Relaxed structures: P3221 SiO2(10-10) on Pna21 LiB3O5(100)

3 cells of SiO2(10-10) on 2 of LiB3O5(100), with [0001] along [001]; the film is strained by +0.2% and −4.0% in the plane and +1.4% along its normal. The learned potential PET-MAD placed the film on the substrate, for up to three pairs of terminations. DFT then relaxed up to 6 Å on each side of the interface, with the rest of the substrate held and the rest of the film rigid, and the same atoms of each slab alone.

The interface (60 B, 20 Li, 190 O and 45 Si atoms), relaxed in r2SCAN+rVV10:
315
Lattice="5.168 0 0 0 14.6557 0 0 0 56" pbc="T T F"
O 3.68 0.762 7.089
O 3.68 8.09 7.089
B 3.414 2.059 7.556
B 3.414 9.387 7.556
B 2.969 7.091 7.662
B 2.969 14.419 7.662
O 4.255 3.017 7.779
O 4.255 10.345 7.779
O 3.583 5.865 7.923
O 3.583 13.193 7.923
O 2.062 2.289 7.992
O 2.062 9.616 7.992
O 1.71 7.278 8.18
O 1.71 14.605 8.18
Li 2.756 4.109 8.315
Li 2.756 11.436 8.315
B 1.464 1.24 8.63
B 1.464 8.568 8.63
B 4.419 6.055 9.012
B 4.419 13.383 9.012
O 0.214 5.122 9.322
O 0.214 12.449 9.322
Li 5.064 3.164 9.445
Li 5.064 10.492 9.445
O 0.797 1.462 9.783
O 4.262 7.159 9.76
O 0.797 8.789 9.783
O 4.262 14.487 9.76
O 2.259 4.604 10.222
B 1.234 5.503 10.19
O 2.259 11.932 10.222
B 1.234 12.831 10.19
B 0.185 0.371 10.564
B 0.185 7.699 10.564
O 1.188 6.656 10.902
O 1.188 13.984 10.902
O 3.782 2.988 11.064
O 3.782 10.316 11.064
B 2.855 4.081 11.444
B 2.855 11.409 11.444
O 4.806 0.922 11.793
B 3.791 1.84 11.78
O 4.806 8.25 11.793
B 3.791 9.168 11.78
O 3.61 5.173 12.097
O 3.61 12.501 12.097
O 1.802 3.636 12.353
Li 2.576 6.838 12.374
O 1.802 10.964 12.353
Li 2.576 14.166 12.374
O 2.729 1.467 12.593
O 2.729 8.795 12.593
B 1.827 2.453 13.001
B 1.827 9.78 13.001
B 4.411 4.875 13.16
B 4.411 12.203 13.16
O 0.145 5.861 13.568
O 0.145 13.188 13.568
Li 5.16 0.49 13.787
O 4.386 3.692 13.808
Li 5.16 7.818 13.787
O 4.386 11.02 13.808
O 1.026 2.155 14.064
O 1.026 9.482 14.064
B 1.218 5.494 14.373
O 2.232 6.413 14.369
B 1.218 12.822 14.373
O 2.232 13.741 14.369
B 0.273 3.248 14.721
B 0.273 10.576 14.721
O 1.223 4.335 15.08
O 1.223 11.663 15.08
O 3.807 0.671 15.232
O 3.807 7.999 15.232
B 2.857 6.912 15.591
B 2.857 14.24 15.591
B 3.802 1.83 15.939
O 4.816 2.749 15.943
B 3.802 9.158 15.939
O 4.816 10.077 15.943
O 3.61 5.818 16.248
O 3.61 13.146 16.248
O 1.802 0.028 16.504
Li 2.576 4.154 16.525
O 1.802 7.356 16.504
Li 2.576 11.482 16.525
O 2.729 2.197 16.744
O 2.729 9.524 16.744
B 1.827 1.211 17.152
B 1.827 8.539 17.152
B 4.411 6.116 17.311
B 4.411 13.444 17.311
O 0.145 5.131 17.72
O 0.145 12.459 17.72
Li 5.16 3.174 17.938
Li 5.16 10.502 17.938
O 4.386 7.3 17.959
O 4.386 14.628 17.959
O 1.026 1.51 18.215
O 1.026 8.837 18.215
O 2.232 4.579 18.52
B 1.218 5.498 18.525
O 2.232 11.907 18.52
B 1.218 12.826 18.525
B 0.273 0.416 18.872
B 0.273 7.743 18.872
O 1.223 6.657 19.231
O 1.223 13.985 19.231
O 3.807 2.993 19.383
O 3.807 10.321 19.383
B 2.857 4.08 19.742
B 2.857 11.408 19.742
O 4.816 0.915 20.094
B 3.802 1.834 20.09
O 4.816 8.243 20.094
B 3.802 9.162 20.09
O 3.61 5.173 20.399
O 3.61 12.501 20.399
O 1.802 3.636 20.655
Li 2.576 6.838 20.676
O 1.802 10.964 20.655
Li 2.576 14.166 20.676
O 2.729 1.467 20.895
O 2.729 8.795 20.895
B 1.827 2.453 21.303
B 1.827 9.78 21.303
B 4.411 4.875 21.462
B 4.411 12.203 21.462
O 0.145 5.861 21.87
O 0.145 13.188 21.87
Li 5.16 0.49 22.089
O 4.386 3.692 22.11
Li 5.16 7.818 22.089
O 4.386 11.02 22.11
O 1.024 2.153 22.366
O 1.025 9.481 22.357
B 1.192 5.485 22.725
B 1.207 12.829 22.683
O 2.206 13.754 22.714
O 2.204 6.409 22.779
B 0.243 3.226 23.039
B 0.274 10.577 23.008
O 1.197 4.315 23.407
O 1.21 11.663 23.369
O 3.796 0.621 23.597
O 3.809 7.997 23.55
B 2.873 14.185 23.945
B 2.886 6.911 23.971
O 4.753 2.736 24.231
B 3.817 9.181 24.212
O 4.844 10.065 24.222
B 3.809 1.77 24.336
O 3.631 13.002 24.515
O 3.686 5.821 24.621
Li 2.657 4.099 24.798
Li 2.425 11.511 24.803
O 1.884 7.408 24.918
O 1.865 14.575 24.925
O 2.746 9.612 24.998
O 2.779 2.087 25.242
B 1.879 8.643 25.452
B 1.884 1.081 25.617
B 4.472 13.285 25.551
B 4.514 6.156 25.653
O 0.378 5.332 26.096
O 0.143 12.298 26.09
O 4.433 14.512 26.087
O 4.395 7.424 26.21
Li 4.89 10.415 26.311
O 1.005 8.98 26.462
O 1.064 1.317 26.693
B 0.323 7.854 26.914
B 0.115 0.27 27.146
B 1.269 5.823 27.055
O 2.496 5.259 27.236
B 0.928 12.615 27.223
Li 0.063 2.91 27.41
O 1.815 11.67 27.604
O 0.986 6.991 27.733
O 3.896 10.026 27.757
O 0.773 13.821 27.805
O 4.402 0.968 28.125
O 4.505 4.112 28.511
Si 2.785 10.741 28.579
Si 3.28 5.047 28.713
Si 3.66 0.704 29.466
O 1.977 4.466 29.495
O 1.798 9.794 29.47
O 3.648 6.393 29.623
O 3.425 11.78 29.715
O 2.408 14.413 29.689
O 3.4 2.057 30.3
O 0.56 7.753 30.514
O 0.643 12.545 30.462
O 5.017 0.35 30.712
Si 1.248 13.983 30.734
Si 1.099 9.239 30.791
O 0.769 2.738 30.947
Si 1.326 4.266 30.908
Si 4.597 6.678 30.902
Si 4.494 11.669 30.895
O 5.005 10.186 31.223
Si 4.649 1.949 31.319
O 0.182 5.299 31.354
O 2.494 4.194 32.036
O 2.1 9.211 32.078
O 3.835 7.247 32.228
O 3.887 12.376 32.232
O 1.893 14.132 32.206
O 4.099 2.127 32.796
Si 2.807 8.162 33.083
Si 2.755 13.085 33.129
Si 2.892 3.178 33.199
O 1.694 2.24 33.714
O 1.725 7.138 33.731
O 1.734 11.993 33.72
O 3.446 4.122 34.341
O 3.446 9.007 34.341
O 3.446 13.892 34.341
O 0.633 0.178 34.91
O 0.633 5.064 34.91
O 0.633 9.949 34.91
Si 1.176 1.676 35.129
Si 1.176 6.561 35.129
Si 1.176 11.446 35.129
Si 4.612 4.119 35.456
Si 4.612 9.004 35.456
Si 4.612 13.889 35.456
O 5.158 2.622 35.675
O 5.158 7.507 35.675
O 5.158 12.393 35.675
O 2.341 1.678 36.245
O 2.341 6.564 36.245
O 2.341 11.449 36.245
O 4.064 4.675 36.862
O 4.064 9.56 36.862
O 4.064 14.445 36.862
Si 2.894 0.744 37.431
Si 2.894 5.629 37.431
Si 2.894 10.515 37.431
O 1.724 4.676 38.001
O 1.724 9.561 38.001
O 1.724 14.446 38.001
O 3.446 1.679 38.619
O 3.446 6.564 38.619
O 3.446 11.45 38.619
O 0.633 2.621 39.188
O 0.633 7.506 39.188
O 0.633 12.392 39.188
Si 1.176 4.119 39.407
Si 1.176 9.004 39.407
Si 1.176 13.889 39.407
Si 4.612 1.676 39.734
Si 4.612 6.561 39.734
Si 4.612 11.447 39.734
O 5.158 0.179 39.953
O 5.158 5.065 39.953
O 5.158 9.95 39.953
O 2.341 4.121 40.523
O 2.341 9.006 40.523
O 2.341 13.892 40.523
O 4.064 2.232 41.14
O 4.064 7.117 41.14
O 4.064 12.003 41.14
Si 2.894 3.187 41.709
Si 2.894 8.072 41.709
Si 2.894 12.957 41.709
O 1.724 2.233 42.279
O 1.724 7.118 42.279
O 1.724 12.004 42.279
O 3.446 4.122 42.897
O 3.446 9.007 42.897
O 3.446 13.892 42.897
O 0.633 0.178 43.466
O 0.633 5.064 43.466
O 0.633 9.949 43.466
Si 1.176 1.676 43.684
Si 1.176 6.561 43.684
Si 1.176 11.446 43.684
Si 4.601 4.111 44.013
Si 4.601 8.996 44.013
Si 4.601 13.881 44.013
O 0 2.622 44.252
O 0 7.507 44.252
O 0 12.392 44.252
O 2.402 1.734 44.748
O 2.402 6.619 44.748
O 2.402 11.505 44.748
O 3.957 4.602 45.405
O 3.957 9.487 45.405
O 3.957 14.372 45.405
Si 2.943 0.832 45.972
Si 2.943 5.718 45.972
Si 2.943 10.603 45.972
O 1.629 0.296 46.73
O 1.629 5.181 46.73
O 1.629 10.067 46.73
O 3.809 1.725 47.022
O 3.809 6.61 47.022
O 3.809 11.495 47.022
Si 4.994 1.868 48.036
O 0.531 3.24 47.964
Si 4.994 6.753 48.036
O 0.531 8.125 47.964
Si 4.994 11.638 48.036
O 0.531 13.01 47.964
Si 1.552 4.499 48.269
Si 1.552 9.384 48.269
Si 1.552 14.269 48.269
O 0.459 0.738 48.924
O 2.909 4.175 48.907
O 0.459 5.623 48.924
O 2.909 9.06 48.907
O 0.459 10.509 48.924
O 2.909 13.946 48.907

The strained slab of P3221 SiO2(10-10) alone (90 O and 45 Si atoms), relaxed in r2SCAN+rVV10:
135
Lattice="5.168 0 0 0 14.6557 0 0 0 34.56" pbc="T T F"
O 3.57 0.866 6.628
O 3.354 10.857 6.557
O 2.114 6.816 6.723
Si 2.83 10.639 7.947
Si 2.918 0.763 7.978
Si 2.395 6.14 8.034
O 1.789 9.554 8.525
O 1.813 14.377 8.511
O 1.772 4.752 8.579
O 3.422 6.648 9.171
O 3.32 1.66 9.272
O 3.321 11.47 9.258
O 0.579 2.666 9.66
O 0.677 7.487 9.696
O 0.589 12.4 9.698
Si 1.168 4.139 9.94
Si 1.189 9.016 9.916
Si 1.196 13.878 9.918
Si 4.598 1.703 10.262
Si 4.604 6.587 10.254
Si 4.578 11.455 10.268
O 0.015 0.209 10.409
O 5.119 9.938 10.39
O 5.133 5.085 10.47
O 2.312 4.098 11.077
O 2.301 9.026 11.085
O 2.336 13.86 11.061
O 4.111 2.256 11.698
O 4.09 7.173 11.663
O 4.1 12.001 11.71
Si 2.889 8.083 12.25
Si 2.903 3.177 12.255
Si 2.904 12.944 12.257
O 1.742 2.211 12.822
O 1.738 7.105 12.82
O 1.733 11.989 12.822
O 3.445 4.122 13.441
O 3.445 9.008 13.441
O 3.445 13.893 13.441
O 0.632 0.179 14.011
O 0.632 5.064 14.011
O 0.632 9.95 14.011
Si 1.176 1.676 14.229
Si 1.176 6.562 14.229
Si 1.176 11.447 14.229
Si 4.611 4.119 14.556
Si 4.611 9.004 14.556
Si 4.611 13.89 14.556
O 5.157 2.623 14.775
O 5.157 7.508 14.775
O 5.157 12.393 14.775
O 2.34 1.679 15.345
O 2.34 6.564 15.345
O 2.34 11.449 15.345
O 4.063 4.675 15.963
O 4.063 9.561 15.963
O 4.063 14.446 15.963
Si 2.893 0.745 16.531
Si 2.893 5.63 16.531
Si 2.893 10.515 16.531
O 1.723 4.676 17.101
O 1.723 9.562 17.101
O 1.723 14.447 17.101
O 3.445 1.68 17.719
O 3.445 6.565 17.719
O 3.445 11.45 17.719
O 0.632 2.622 18.288
O 0.632 7.507 18.288
O 0.632 12.392 18.288
Si 1.176 4.119 18.506
Si 1.176 9.004 18.506
Si 1.176 13.889 18.506
Si 4.611 1.677 18.834
Si 4.611 6.562 18.834
Si 4.611 11.447 18.834
O 5.157 0.18 19.053
O 5.157 5.065 19.053
O 5.157 9.95 19.053
O 2.34 4.122 19.623
O 2.34 9.007 19.623
O 2.34 13.892 19.623
O 4.063 2.233 20.24
O 4.063 7.118 20.24
O 4.063 12.003 20.24
Si 2.893 3.187 20.809
Si 2.893 8.072 20.809
Si 2.893 12.958 20.809
O 1.723 2.234 21.378
O 1.723 7.119 21.378
O 1.723 12.004 21.378
O 3.445 4.122 21.997
O 3.445 9.008 21.997
O 3.445 13.893 21.997
O 0.632 0.179 22.566
O 0.632 5.064 22.566
O 0.632 9.95 22.566
Si 1.176 1.676 22.784
Si 1.176 6.562 22.784
Si 1.176 11.447 22.784
Si 4.6 4.111 23.113
Si 4.6 8.997 23.113
Si 4.6 13.882 23.113
O 5.167 2.622 23.352
O 5.167 7.507 23.352
O 5.167 12.393 23.352
O 2.401 1.735 23.848
O 2.401 6.62 23.848
O 2.401 11.505 23.848
O 3.956 4.602 24.505
O 3.956 9.487 24.505
O 3.956 14.373 24.505
Si 2.942 0.833 25.072
Si 2.942 5.718 25.072
Si 2.942 10.603 25.072
O 1.629 0.297 25.83
O 1.629 5.182 25.83
O 1.629 10.067 25.83
O 3.808 1.726 26.122
O 3.808 6.611 26.122
O 3.808 11.496 26.122
Si 4.993 1.868 27.136
O 0.53 3.24 27.064
Si 4.993 6.754 27.136
O 0.53 8.126 27.064
Si 4.993 11.639 27.136
O 0.53 13.011 27.064
Si 1.552 4.499 27.369
Si 1.552 9.385 27.369
Si 1.552 14.27 27.369
O 0.459 0.739 28.024
O 2.908 4.176 28.007
O 0.459 5.624 28.024
O 2.908 9.061 28.007
O 0.459 10.509 28.024
O 2.908 13.946 28.007
